Relaxed structures from a DFT study of these cases:
- the reaction N-H* + hexyne → N-(hexyne·H)* (hexyne = 3-hexyne) on AlN(0001), with NH2 on three in four of the top Al atoms and NH3 on the rest
- 3-hexyne adsorbed on AlN(0001), with NH2 on three in four of the top Al atoms and NH3 on the rest

They can include metastable forms and reference structures, such as a clean host or a free molecule. Learned potentials proposed many of the starting structures, and made any amorphous part.

A slab (Al48C6H46N60), relaxed in r2SCAN+rVV10 with the first 57 atoms held:
160
Lattice="10.7517 0 0 -5.3759 9.3113 0 0 0 35" pbc="T T F"
H 1.787 0.009 6
H -0.886 1.552 6
H 1.786 3.095 6
H 7.163 3.113 6
H 4.49 4.656 6
H 1.787 6.216 6
H 7.163 6.199 6
H -0.885 7.759 6
H 1.787 9.303 6
N 7.169 0.002 7.022
N 4.48 1.552 7.023
N 9.854 1.552 7.022
N 1.793 3.106 7.022
N 7.169 3.103 7.022
N -0.896 4.656 7.023
N 4.478 4.656 7.022
N -3.583 6.209 7.023
N 1.793 6.206 7.022
N -0.897 7.76 7.023
N 4.48 7.759 7.023
N -3.583 9.31 7.023
Al 3.621 0.063 7.587
Al 0.896 1.552 7.617
Al 6.199 1.552 7.587
Al 3.62 3.04 7.587
Al -1.755 3.167 7.587
Al 0.823 4.656 7.587
Al 6.272 4.656 7.617
Al -1.755 6.144 7.587
Al 3.62 6.271 7.587
Al 0.896 7.76 7.617
Al 6.199 7.759 7.587
Al 3.621 9.248 7.587
N 3.584 0 9.482
N 8.96 0 9.482
N 0.896 1.552 9.482
N 6.272 1.552 9.482
N -1.792 3.104 9.482
N 3.584 3.104 9.482
N 0.896 4.656 9.482
N 6.272 4.656 9.482
N -1.792 6.208 9.482
N 3.584 6.208 9.482
N -4.48 7.759 9.482
N 0.896 7.759 9.482
Al 1.792 0 10.07
Al 7.168 0 10.07
Al -0.896 1.552 10.07
Al 4.48 1.552 10.07
Al 1.792 3.104 10.07
Al 7.168 3.104 10.07
Al -0.896 4.656 10.07
Al 4.48 4.656 10.07
Al -3.584 6.208 10.07
Al 1.792 6.208 10.07
Al -0.896 7.759 10.07
Al 4.48 7.759 10.07
N 1.791 0.007 11.945
N 1.787 3.103 11.95
N 7.163 6.203 11.946
N -0.889 7.757 11.946
N -0.893 1.549 11.952
N 4.481 1.553 11.957
N 7.169 3.108 11.952
N -0.895 4.654 11.958
N 4.484 4.652 11.95
N 1.794 6.213 11.951
N 4.477 7.759 11.958
N 1.788 9.31 11.953
Al 8.954 0.004 12.569
Al 0.895 1.553 12.581
Al 6.278 1.556 12.568
Al 3.576 3.107 12.564
Al 8.96 3.096 12.568
Al 0.903 4.662 12.565
Al 6.271 4.654 12.582
Al -1.798 6.212 12.554
Al 3.585 6.199 12.566
Al -4.474 7.762 12.553
Al 0.898 7.759 12.584
Al -1.793 9.305 12.552
N 3.566 3.1 14.446
N 0.903 4.676 14.448
N -1.804 6.211 14.43
N -4.472 7.768 14.427
N -1.791 9.299 14.428
N 0.897 1.554 14.459
N 6.274 1.564 14.454
N -1.783 3.095 14.453
N 6.272 4.654 14.462
N 3.597 6.193 14.452
N 0.897 7.759 14.464
N 3.572 9.309 14.455
Al 4.472 1.546 14.968
Al -0.896 4.663 14.969
Al 4.488 7.758 14.971
Al 1.8 0.004 15.061
Al 7.153 0.005 15.091
Al 9.861 1.54 15.092
Al 1.77 3.114 15.079
Al 7.179 3.113 15.092
Al 4.486 4.632 15.082
Al 1.809 6.223 15.087
Al 7.158 6.214 15.063
Al -0.899 7.75 15.063
N 1.855 0.091 16.926
N 6.996 0.055 16.936
N 9.882 1.385 16.939
N 4.415 1.476 16.901
N 1.597 3.139 16.909
N 7.287 3.222 16.939
N 4.516 4.431 16.925
N -0.96 4.759 16.896
N 7.026 6.237 16.923
N 1.93 6.364 16.932
N -0.87 7.653 16.929
N 4.561 7.739 16.904
H 0.986 0.545 17.212
H 5.204 0.898 17.217
H 3.515 1.037 17.182
H -1.864 4.368 17.194
H 7.033 5.27 17.243
H -0.908 5.766 17.159
H 5.4 7.182 17.177
H -0.047 8.17 17.24
H 4.659 8.707 17.231
H 4.506 2.432 17.26
H -0.202 4.224 17.321
H 3.631 4.186 17.35
H 3.689 7.328 17.255
H 7.167 0.921 17.424
H 9.035 1.102 17.409
H 7.939 2.646 17.449
H 2.509 5.703 17.43
H -2.941 6.658 17.407
H -1.642 8.131 17.38
H -3.56 8.499 17.386
H -0.401 2.108 17.471
H 1.842 2.331 17.462
H 6.424 3.325 17.459
H 1.708 3.968 17.474
H 4.993 5.098 17.516
H 1.089 6.517 17.472
H 1.974 8.583 17.472
H 0.924 1.522 19.334
H -0.395 6.36 19.255
H 3.125 2.786 19.401
H -2.553 5.052 19.428
C 0.041 4.505 20.142
H 3.198 1.233 20.242
C 1.219 2.119 20.204
C 0.557 3.414 20.156
C -0.643 5.789 20.158
H -2.644 6.625 20.227
C 2.746 2.227 20.257
C -2.165 5.645 20.257
H -0.273 6.382 21.001
H 0.861 1.568 21.081
H 3.066 2.744 21.162
H -2.446 5.148 21.185

A slab (Al48C6H46N60), relaxed in r2SCAN+rVV10 with the first 57 atoms held:
160
Lattice="10.7517 0 0 -5.3759 9.3113 0 0 0 35" pbc="T T F"
H 1.787 0.009 6
H -0.886 1.552 6
H 1.786 3.095 6
H 7.163 3.113 6
H 4.49 4.656 6
H 1.787 6.216 6
H 7.163 6.199 6
H -0.885 7.759 6
H 1.787 9.303 6
N 7.169 0.002 7.022
N 4.48 1.552 7.023
N 9.854 1.552 7.022
N 1.793 3.106 7.022
N 7.169 3.103 7.022
N -0.896 4.656 7.023
N 4.478 4.656 7.022
N -3.583 6.209 7.023
N 1.793 6.206 7.022
N -0.897 7.76 7.023
N 4.48 7.759 7.023
N -3.583 9.31 7.023
Al 3.621 0.063 7.587
Al 0.896 1.552 7.617
Al 6.199 1.552 7.587
Al 3.62 3.04 7.587
Al -1.755 3.167 7.587
Al 0.823 4.656 7.587
Al 6.272 4.656 7.617
Al -1.755 6.144 7.587
Al 3.62 6.271 7.587
Al 0.896 7.76 7.617
Al 6.199 7.759 7.587
Al 3.621 9.248 7.587
N 3.584 0 9.482
N 8.96 0 9.482
N 0.896 1.552 9.482
N 6.272 1.552 9.482
N -1.792 3.104 9.482
N 3.584 3.104 9.482
N 0.896 4.656 9.482
N 6.272 4.656 9.482
N -1.792 6.208 9.482
N 3.584 6.208 9.482
N -4.48 7.759 9.482
N 0.896 7.759 9.482
Al 1.792 0 10.07
Al 7.168 0 10.07
Al -0.896 1.552 10.07
Al 4.48 1.552 10.07
Al 1.792 3.104 10.07
Al 7.168 3.104 10.07
Al -0.896 4.656 10.07
Al 4.48 4.656 10.07
Al -3.584 6.208 10.07
Al 1.792 6.208 10.07
Al -0.896 7.759 10.07
Al 4.48 7.759 10.07
N 1.785 0.003 11.941
N 4.483 4.66 11.948
N 7.167 6.198 11.948
N -0.898 7.755 11.949
N 4.484 7.763 11.949
N -0.897 1.555 11.954
N 4.484 1.555 11.955
N 1.789 3.104 11.952
N 7.169 3.106 11.958
N -0.889 4.653 11.96
N 1.79 6.212 11.954
N 1.79 9.305 11.95
Al -1.803 9.308 12.547
Al 8.964 0 12.562
Al 0.894 1.55 12.573
Al 6.28 1.55 12.558
Al -1.79 3.108 12.584
Al 3.581 3.113 12.555
Al 0.901 4.657 12.582
Al 6.27 4.657 12.584
Al -1.797 6.199 12.575
Al 3.59 6.214 12.558
Al -4.472 7.755 12.569
Al 0.887 7.758 12.558
N 3.571 0.006 14.414
N 8.948 0.001 14.444
N 0.89 1.553 14.444
N 3.585 3.107 14.434
N -1.797 6.196 14.449
N 3.587 6.225 14.436
N -4.463 7.75 14.438
N 0.881 7.762 14.446
N 6.282 1.53 14.454
N -1.793 3.113 14.476
N 6.253 4.645 14.462
N 0.927 4.677 14.483
Al 4.471 1.544 14.948
Al 1.813 6.259 15.017
Al 1.789 9.279 15.021
Al -0.895 1.554 15.066
Al 1.798 3.088 15.069
Al 7.161 3.108 15.074
Al -0.884 4.672 15.087
Al 4.457 4.662 15.068
Al 7.159 6.197 15.098
Al -0.927 7.764 15.055
Al 4.505 7.775 15.052
Al -3.589 9.305 15.078
N 4.438 1.5 16.885
N 9.706 1.527 16.916
N 1.871 2.913 16.921
N 6.967 3.016 16.934
N 4.202 4.704 16.916
N -0.729 4.824 16.931
N 7.002 6.156 16.94
N 4.619 7.886 16.863
N -0.945 7.967 16.875
N -3.54 9.19 16.917
N 7.314 0.086 16.997
N 1.812 6.243 17.006
H 8.3 0.473 17.068
H 6.843 0.995 17.149
H 2.635 5.573 17.068
H 0.92 5.706 17.107
H -1.91 8.195 17.147
H 4.495 0.5 17.171
H 3.538 1.925 17.178
H -4.437 8.822 17.23
H 5.237 2.027 17.256
H 1.048 2.446 17.284
H 6.378 3.765 17.28
H 5.191 7.174 17.304
H -0.422 0.889 17.394
H -1.09 2.399 17.421
H 4.122 3.849 17.445
H -1.516 5.213 17.432
H 4.893 5.291 17.375
H 7.349 5.346 17.432
H -3.42 6.986 17.419
H -0.67 7.151 17.402
H 2.029 0.713 17.45
H 7.816 3.031 17.483
H 2.024 3.742 17.474
H -0.321 4.081 17.48
H 3.878 8.145 17.482
C 1.964 7.079 18.242
C 1.625 8.59 18.221
H 0.545 8.661 18.337
H 3.016 6.972 18.52
H 0.165 6.147 18.987
H 8.71 0.235 19.136
H 6.795 1.908 19.204
H 2.062 4.459 19.281
C 1.143 6.436 19.381
C 2.321 9.251 19.43
C 6.937 1.144 19.972
C 1.83 5.234 20.014
H 0.944 7.18 20.154
H 2.444 8.518 20.229
H 5.949 0.846 20.332
H 2.773 5.528 20.48
H 7.472 1.606 20.804
H 1.201 4.78 20.782

A slab (Al48C6H46N60), relaxed in r2SCAN+rVV10 with the first 57 atoms held:
160
Lattice="10.7517 0 0 -5.3759 9.3113 0 0 0 35" pbc="T T F"
H 1.787 0.009 6
H -0.886 1.552 6
H 1.786 3.095 6
H 7.163 3.113 6
H 4.49 4.656 6
H 1.787 6.216 6
H 7.163 6.199 6
H -0.885 7.759 6
H 1.787 9.303 6
N 7.169 0.002 7.022
N 4.48 1.552 7.023
N 9.854 1.552 7.022
N 1.793 3.106 7.022
N 7.169 3.103 7.022
N -0.896 4.656 7.023
N 4.478 4.656 7.022
N -3.583 6.209 7.023
N 1.793 6.206 7.022
N -0.897 7.76 7.023
N 4.48 7.759 7.023
N -3.583 9.31 7.023
Al 3.621 0.063 7.587
Al 0.896 1.552 7.617
Al 6.199 1.552 7.587
Al 3.62 3.04 7.587
Al -1.755 3.167 7.587
Al 0.823 4.656 7.587
Al 6.272 4.656 7.617
Al -1.755 6.144 7.587
Al 3.62 6.271 7.587
Al 0.896 7.76 7.617
Al 6.199 7.759 7.587
Al 3.621 9.248 7.587
N 3.584 0 9.482
N 8.96 0 9.482
N 0.896 1.552 9.482
N 6.272 1.552 9.482
N -1.792 3.104 9.482
N 3.584 3.104 9.482
N 0.896 4.656 9.482
N 6.272 4.656 9.482
N -1.792 6.208 9.482
N 3.584 6.208 9.482
N -4.48 7.759 9.482
N 0.896 7.759 9.482
Al 1.792 0 10.07
Al 7.168 0 10.07
Al -0.896 1.552 10.07
Al 4.48 1.552 10.07
Al 1.792 3.104 10.07
Al 7.168 3.104 10.07
Al -0.896 4.656 10.07
Al 4.48 4.656 10.07
Al -3.584 6.208 10.07
Al 1.792 6.208 10.07
Al -0.896 7.759 10.07
Al 4.48 7.759 10.07
N 1.791 0.007 11.946
N 7.163 6.204 11.945
N -0.889 7.757 11.946
N -0.892 1.548 11.951
N 4.48 1.554 11.957
N 1.787 3.103 11.951
N 7.169 3.108 11.951
N -0.894 4.654 11.957
N 4.483 4.652 11.951
N 1.794 6.213 11.951
N 4.478 7.759 11.958
N 1.788 9.309 11.951
Al 8.954 0.003 12.568
Al 0.895 1.554 12.583
Al 6.278 1.555 12.565
Al 3.576 3.107 12.566
Al 8.961 3.096 12.565
Al 0.903 4.661 12.567
Al 6.27 4.655 12.58
Al -1.798 6.211 12.552
Al 3.585 6.199 12.567
Al -4.474 7.763 12.553
Al 0.898 7.76 12.584
Al -1.792 9.304 12.553
N 6.275 1.563 14.448
N -1.781 3.094 14.447
N -1.805 6.21 14.426
N -4.47 7.768 14.429
N -1.789 9.299 14.428
N 0.896 1.553 14.463
N 3.564 3.099 14.451
N 0.902 4.675 14.452
N 6.269 4.657 14.457
N 3.597 6.194 14.452
N 0.898 7.76 14.463
N 3.573 9.308 14.452
Al 4.475 1.546 14.968
Al -0.899 4.663 14.967
Al 4.489 7.758 14.971
Al 1.801 0.004 15.063
Al 7.156 0.009 15.092
Al 9.858 1.538 15.091
Al 1.769 3.11 15.086
Al 7.178 3.114 15.079
Al 4.485 4.632 15.085
Al 1.81 6.225 15.085
Al 7.159 6.212 15.062
Al -0.898 7.747 15.061
N 7.015 0.038 16.937
N 1.88 0.093 16.925
N 9.892 1.381 16.935
N 4.424 1.462 16.897
N 1.582 3.161 16.93
N 7.305 3.216 16.919
N 4.538 4.45 16.925
N -0.942 4.737 16.898
N 7.047 6.219 16.927
N 1.952 6.356 16.93
N -0.853 7.632 16.924
N 4.587 7.749 16.903
H 1.031 0.557 17.245
H 5.209 0.879 17.212
H 3.52 1.015 17.163
H -1.84 4.336 17.203
H 7.084 5.242 17.22
H -0.879 5.738 17.18
H 5.422 7.188 17.177
H -0.016 8.134 17.218
H 4.696 8.723 17.213
H 4.517 2.4 17.294
H -0.164 4.181 17.266
H 3.72 7.354 17.276
H 9.062 1.097 17.434
H 7.952 2.592 17.378
H 6.443 3.253 17.448
H 1.802 4.028 17.4
H 3.702 4.179 17.423
H 2.607 5.738 17.388
H -2.912 6.644 17.395
H -1.607 8.116 17.398
H -3.518 8.507 17.397
H 1.978 8.537 17.438
H 7.163 0.873 17.484
H -0.345 2.071 17.467
H 1.894 2.389 17.505
H 5.068 5.096 17.494
H 1.128 6.454 17.509
H 0.293 8.922 19.236
H 6.409 4.543 19.337
H 3.322 0.525 19.44
H 8.713 3.511 19.473
C 5.831 1.484 20.144
C 5.338 0.115 20.151
C 6.217 2.628 20.163
C 6.734 3.986 20.222
C 3.814 0.015 20.269
C 8.262 4.036 20.316
H -2.139 5.069 20.303
H -1.873 8.28 20.253
H 0.431 8.885 20.98
H 6.296 4.501 21.084
H 3.468 0.466 21.199
H 8.61 3.56 21.234

A slab (Al48C6H46N60), relaxed in r2SCAN+rVV10 with the first 57 atoms held:
160
Lattice="10.7517 0 0 -5.3759 9.3113 0 0 0 35" pbc="T T F"
H 1.787 0.009 6
H -0.886 1.552 6
H 1.786 3.095 6
H 7.163 3.113 6
H 4.49 4.656 6
H 1.787 6.216 6
H 7.163 6.199 6
H -0.885 7.759 6
H 1.787 9.303 6
N 7.169 0.002 7.022
N 4.48 1.552 7.023
N 9.854 1.552 7.022
N 1.793 3.106 7.022
N 7.169 3.103 7.022
N -0.896 4.656 7.023
N 4.478 4.656 7.022
N -3.583 6.209 7.023
N 1.793 6.206 7.022
N -0.897 7.76 7.023
N 4.48 7.759 7.023
N -3.583 9.31 7.023
Al 3.621 0.063 7.587
Al 0.896 1.552 7.617
Al 6.199 1.552 7.587
Al 3.62 3.04 7.587
Al -1.755 3.167 7.587
Al 0.823 4.656 7.587
Al 6.272 4.656 7.617
Al -1.755 6.144 7.587
Al 3.62 6.271 7.587
Al 0.896 7.76 7.617
Al 6.199 7.759 7.587
Al 3.621 9.248 7.587
N 3.584 0 9.482
N 8.96 0 9.482
N 0.896 1.552 9.482
N 6.272 1.552 9.482
N -1.792 3.104 9.482
N 3.584 3.104 9.482
N 0.896 4.656 9.482
N 6.272 4.656 9.482
N -1.792 6.208 9.482
N 3.584 6.208 9.482
N -4.48 7.759 9.482
N 0.896 7.759 9.482
Al 1.792 0 10.07
Al 7.168 0 10.07
Al -0.896 1.552 10.07
Al 4.48 1.552 10.07
Al 1.792 3.104 10.07
Al 7.168 3.104 10.07
Al -0.896 4.656 10.07
Al 4.48 4.656 10.07
Al -3.584 6.208 10.07
Al 1.792 6.208 10.07
Al -0.896 7.759 10.07
Al 4.48 7.759 10.07
N 1.794 0.007 11.944
N 1.788 3.101 11.947
N 4.483 4.656 11.945
N 7.165 6.2 11.943
N -0.888 7.762 11.949
N 7.166 -0.001 11.958
N 9.857 1.545 11.958
N 4.483 1.553 11.955
N 7.161 3.102 11.952
N -0.895 4.651 11.951
N 1.79 6.215 11.955
N 4.479 7.764 11.962
Al -1.793 6.211 12.545
Al -4.466 7.763 12.548
Al 3.584 0.003 12.57
Al 8.951 0.001 12.577
Al 0.901 1.552 12.581
Al 6.269 1.551 12.579
Al 3.581 3.106 12.569
Al 8.953 3.098 12.555
Al 0.901 4.655 12.56
Al 6.268 4.652 12.577
Al 3.586 6.201 12.56
Al 0.895 7.765 12.581
N 3.573 3.114 14.435
N 8.952 3.098 14.432
N 0.895 4.668 14.443
N -1.789 6.207 14.414
N 3.591 6.207 14.44
N -4.457 7.758 14.42
N -1.794 9.306 14.442
N 6.278 1.545 14.474
N 0.899 1.55 14.46
N 6.27 4.65 14.455
N 0.899 7.774 14.475
N 3.562 9.301 14.489
Al -0.902 4.654 14.969
Al -3.573 6.196 15.039
Al 4.511 7.743 14.962
Al 1.803 0.004 15.08
Al 7.136 0.01 15.089
Al -0.887 1.561 15.059
Al 4.464 1.559 15.078
Al 1.79 3.111 15.086
Al 7.168 3.106 15.08
Al 4.475 4.644 15.09
Al 1.799 6.211 15.051
Al -0.904 7.758 15.06
N 1.844 0.02 16.932
N 9.865 1.513 16.914
N 4.436 1.623 16.885
N 1.618 3.157 16.936
N 7.211 3.151 16.946
N -0.927 4.645 16.904
N 4.358 4.664 16.937
N 7.137 6.216 16.905
N 1.957 6.362 16.903
N -0.889 7.581 16.91
N 4.742 7.659 16.892
H 8.523 0.088 17.027
H 5.641 7.121 17.067
H 2.174 7.989 17.065
N 2.171 9.085 17.121
H -0.059 2.02 17.236
H -0.096 4.129 17.238
H -1.79 4.173 17.217
H -0.933 5.631 17.219
H 2.729 5.743 17.192
H 3.725 1.072 17.35
H 9.103 2.026 17.344
H 6.327 3.538 17.269
H 4.247 3.711 17.286
H 2.133 3.937 17.328
H 7.116 5.281 17.298
H -2.776 6.635 17.298
H 0.008 7.778 17.33
H -1.518 8.255 17.337
H 4.87 8.606 17.257
H 1.123 0.559 17.392
H 2.073 2.35 17.353
H 7.258 2.256 17.422
H 3.984 7.198 17.384
H -3.533 8.434 17.398
H 5.256 1.717 17.455
H 5.044 5.138 17.507
H 1.169 6.169 17.509
H 5.195 0.078 18.348
C 7.259 0.047 18.54
H 9.361 0.301 18.881
C 6.024 0.136 19.032
C 8.471 0.02 19.444
H 3.329 7.158 19.374
H 3.892 1.561 19.957
C 3.288 7.965 20.109
H 8.361 0.783 20.218
H 5.338 2.512 20.279
C 5.641 0.369 20.458
C 4.779 1.627 20.591
H 4.213 7.94 20.689
H 2.456 7.738 20.778
H -0.312 8.818 20.813
H 6.514 0.443 21.108
H 4.452 1.775 21.622

A slab (Al48C6H46N60), relaxed in r2SCAN+rVV10 with the first 57 atoms held:
160
Lattice="10.7517 0 0 -5.3759 9.3113 0 0 0 35" pbc="T T F"
H 1.787 0.009 6
H -0.886 1.552 6
H 1.786 3.095 6
H 7.163 3.113 6
H 4.49 4.656 6
H 1.787 6.216 6
H 7.163 6.199 6
H -0.885 7.759 6
H 1.787 9.303 6
N 7.169 0.002 7.022
N 4.48 1.552 7.023
N 9.854 1.552 7.022
N 1.793 3.106 7.022
N 7.169 3.103 7.022
N -0.896 4.656 7.023
N 4.478 4.656 7.022
N -3.583 6.209 7.023
N 1.793 6.206 7.022
N -0.897 7.76 7.023
N 4.48 7.759 7.023
N -3.583 9.31 7.023
Al 3.621 0.063 7.587
Al 0.896 1.552 7.617
Al 6.199 1.552 7.587
Al 3.62 3.04 7.587
Al -1.755 3.167 7.587
Al 0.823 4.656 7.587
Al 6.272 4.656 7.617
Al -1.755 6.144 7.587
Al 3.62 6.271 7.587
Al 0.896 7.76 7.617
Al 6.199 7.759 7.587
Al 3.621 9.248 7.587
N 3.584 0 9.482
N 8.96 0 9.482
N 0.896 1.552 9.482
N 6.272 1.552 9.482
N -1.792 3.104 9.482
N 3.584 3.104 9.482
N 0.896 4.656 9.482
N 6.272 4.656 9.482
N -1.792 6.208 9.482
N 3.584 6.208 9.482
N -4.48 7.759 9.482
N 0.896 7.759 9.482
Al 1.792 0 10.07
Al 7.168 0 10.07
Al -0.896 1.552 10.07
Al 4.48 1.552 10.07
Al 1.792 3.104 10.07
Al 7.168 3.104 10.07
Al -0.896 4.656 10.07
Al 4.48 4.656 10.07
Al -3.584 6.208 10.07
Al 1.792 6.208 10.07
Al -0.896 7.759 10.07
Al 4.48 7.759 10.07
N 1.791 0.008 11.945
N 7.162 6.202 11.945
N -0.889 7.756 11.945
N -0.893 1.549 11.951
N 4.481 1.555 11.957
N 1.787 3.104 11.951
N 7.169 3.109 11.952
N -0.894 4.654 11.958
N 4.484 4.651 11.952
N 1.794 6.213 11.951
N 4.478 7.759 11.957
N 1.788 9.31 11.952
Al 8.954 0.003 12.566
Al 0.895 1.555 12.58
Al 6.277 1.556 12.568
Al 3.576 3.106 12.569
Al 8.96 3.096 12.567
Al 0.903 4.662 12.567
Al 6.271 4.654 12.584
Al -1.799 6.211 12.552
Al 3.586 6.198 12.567
Al -4.473 7.762 12.551
Al 0.898 7.759 12.582
Al -1.791 9.305 12.55
N -1.807 6.21 14.427
N -4.469 7.768 14.424
N -1.786 9.298 14.423
N 0.893 1.556 14.458
N 6.275 1.564 14.454
N -1.783 3.094 14.452
N 3.564 3.098 14.455
N 0.902 4.677 14.453
N 6.271 4.655 14.464
N 3.599 6.193 14.452
N 0.898 7.759 14.46
N 3.573 9.307 14.451
Al 4.474 1.543 14.976
Al -0.9 4.664 14.967
Al 4.492 7.758 14.968
Al 1.804 0.006 15.05
Al 7.155 0.004 15.086
Al 9.858 1.537 15.088
Al 1.767 3.111 15.087
Al 7.179 3.114 15.091
Al 4.486 4.631 15.087
Al 1.811 6.226 15.086
Al 7.159 6.216 15.067
Al -0.9 7.748 15.06
N 1.878 0.139 16.896
N 7.013 0.053 16.934
N 9.896 1.382 16.936
N 4.425 1.462 16.908
N 1.575 3.168 16.932
N 7.298 3.22 16.935
N 4.535 4.44 16.93
N -0.936 4.753 16.897
N 7.025 6.231 16.927
N 1.967 6.365 16.929
N -0.819 7.622 16.913
N 4.592 7.753 16.899
H 1.003 0.546 17.22
H 5.202 0.872 17.226
H 3.512 1.033 17.178
H -1.835 4.371 17.215
H 7.075 5.266 17.249
H -0.857 5.763 17.153
H 5.434 7.193 17.163
H 0.012 8.138 17.202
H 4.696 8.729 17.207
H 4.527 2.409 17.281
H -0.16 4.195 17.266
H 3.725 7.352 17.268
H 7.185 0.925 17.412
H 9.057 1.12 17.431
H 7.962 2.647 17.434
H 1.797 4.032 17.406
H 3.685 4.176 17.407
H 2.614 5.739 17.387
H -2.989 6.702 17.434
H -3.391 8.603 17.435
H -0.343 2.085 17.453
H 1.895 2.387 17.49
H 6.442 3.317 17.466
H 5.051 5.094 17.503
H 1.144 6.473 17.506
H -1.561 8.027 17.471
H 2.023 8.587 17.454
H 0.413 8.684 19.345
H -0.353 6.284 19.434
H 1.192 0.979 19.598
H -4.656 8.61 19.568
C 1.303 0.032 20.138
C -2.671 8.955 20.133
C -0.098 8.282 20.227
C -1.502 8.658 20.177
H 1.18 6.53 20.288
C 0.115 6.766 20.293
H 0.37 8.759 21.094
H -0.327 6.35 21.199
C 0.725 0.167 21.549
H 10.433 0.483 21.505
H 1.285 0.904 22.125
H -4.6 8.528 22.08

A slab (Al48H36N60), relaxed in r2SCAN+rVV10 with the first 57 atoms held:
144
Lattice="10.7517 0 0 -5.3759 9.3113 0 0 0 35" pbc="T T F"
H 1.787 0.009 6
H -0.886 1.552 6
H 1.786 3.095 6
H 7.163 3.113 6
H 4.49 4.656 6
H 1.787 6.216 6
H 7.163 6.199 6
H -0.885 7.759 6
H 1.787 9.303 6
N 7.169 0.002 7.022
N 4.48 1.552 7.023
N 9.854 1.552 7.022
N 1.793 3.106 7.022
N 7.169 3.103 7.022
N -0.896 4.656 7.023
N 4.478 4.656 7.022
N -3.583 6.209 7.023
N 1.793 6.206 7.022
N -0.897 7.76 7.023
N 4.48 7.759 7.023
N -3.583 9.31 7.023
Al 3.621 0.063 7.587
Al 0.896 1.552 7.617
Al 6.199 1.552 7.587
Al 3.62 3.04 7.587
Al -1.755 3.167 7.587
Al 0.823 4.656 7.587
Al 6.272 4.656 7.617
Al -1.755 6.144 7.587
Al 3.62 6.271 7.587
Al 0.896 7.76 7.617
Al 6.199 7.759 7.587
Al 3.621 9.248 7.587
N 3.584 0 9.482
N 8.96 0 9.482
N 0.896 1.552 9.482
N 6.272 1.552 9.482
N -1.792 3.104 9.482
N 3.584 3.104 9.482
N 0.896 4.656 9.482
N 6.272 4.656 9.482
N -1.792 6.208 9.482
N 3.584 6.208 9.482
N -4.48 7.759 9.482
N 0.896 7.759 9.482
Al 1.792 0 10.07
Al 7.168 0 10.07
Al -0.896 1.552 10.07
Al 4.48 1.552 10.07
Al 1.792 3.104 10.07
Al 7.168 3.104 10.07
Al -0.896 4.656 10.07
Al 4.48 4.656 10.07
Al -3.584 6.208 10.07
Al 1.792 6.208 10.07
Al -0.896 7.759 10.07
Al 4.48 7.759 10.07
N 1.79 0.008 11.947
N 1.788 3.101 11.949
N 7.168 3.107 11.948
N -0.889 7.759 11.946
N 9.858 1.545 11.952
N 4.482 1.553 11.958
N -0.893 4.653 11.954
N 4.477 4.655 11.951
N 1.795 6.215 11.951
N 7.162 6.206 11.952
N 4.477 7.759 11.954
N 1.792 9.308 11.955
Al -1.79 6.211 12.538
Al 0.892 1.555 12.583
Al 6.281 1.552 12.566
Al 3.576 3.106 12.566
Al 8.961 3.092 12.562
Al 6.263 4.649 12.564
Al 0.907 4.661 12.56
Al 3.586 6.209 12.581
Al -4.486 7.771 12.556
Al 0.9 7.76 12.585
Al -1.794 9.307 12.554
Al 3.583 9.308 12.588
N 6.279 1.564 14.449
N -1.784 3.096 14.441
N 0.904 4.672 14.44
N 6.264 4.656 14.442
N -1.796 6.207 14.419
N -4.471 7.771 14.435
N -1.791 9.302 14.432
N 0.893 1.555 14.461
N 3.567 3.097 14.45
N 3.592 6.2 14.464
N 0.891 7.758 14.465
N 3.58 9.3 14.472
Al 7.163 6.211 14.947
Al 4.48 1.548 14.972
Al -0.891 4.654 14.952
Al 1.798 0.01 15.062
Al 7.16 0.002 15.098
Al 9.852 1.536 15.104
Al 1.769 3.109 15.081
Al 7.178 3.115 15.076
Al 4.475 4.639 15.08
Al 1.806 6.222 15.091
Al 4.49 7.75 15.09
Al -0.897 7.755 15.059
N 6.967 0.033 16.942
N 1.859 0.149 16.925
N 4.472 1.479 16.904
N 9.792 1.515 16.938
N 1.578 3.188 16.923
N 7.295 3.283 16.92
N 4.518 4.431 16.926
N -0.929 4.721 16.888
N 7.13 6.181 16.888
N 1.872 6.311 16.93
N -0.953 7.646 16.931
N 4.682 7.594 16.939
H 1.01 0.648 17.192
H 5.269 0.878 17.189
H 3.569 1.068 17.202
H -0.126 4.178 17.228
H -1.801 4.279 17.207
H 7.124 5.186 17.173
H -0.889 5.711 17.192
H 6.233 6.66 17.16
H 4.591 2.423 17.281
H 7.953 2.635 17.343
H 3.627 4.1 17.278
H -2.808 6.626 17.312
H -0.088 8.047 17.29
H -1.659 8.259 17.324
H 7.354 0.826 17.432
H 6.424 3.313 17.436
H 1.788 4.077 17.358
H 2.608 5.838 17.431
H 3.794 7.375 17.38
H 1.938 8.494 17.377
H 5.002 8.459 17.357
H 9.314 0.808 17.472
H -0.36 2.078 17.521
H 1.892 2.435 17.519
H 4.764 5.244 17.48
H 1.074 6.415 17.537
H -3.541 8.62 17.487
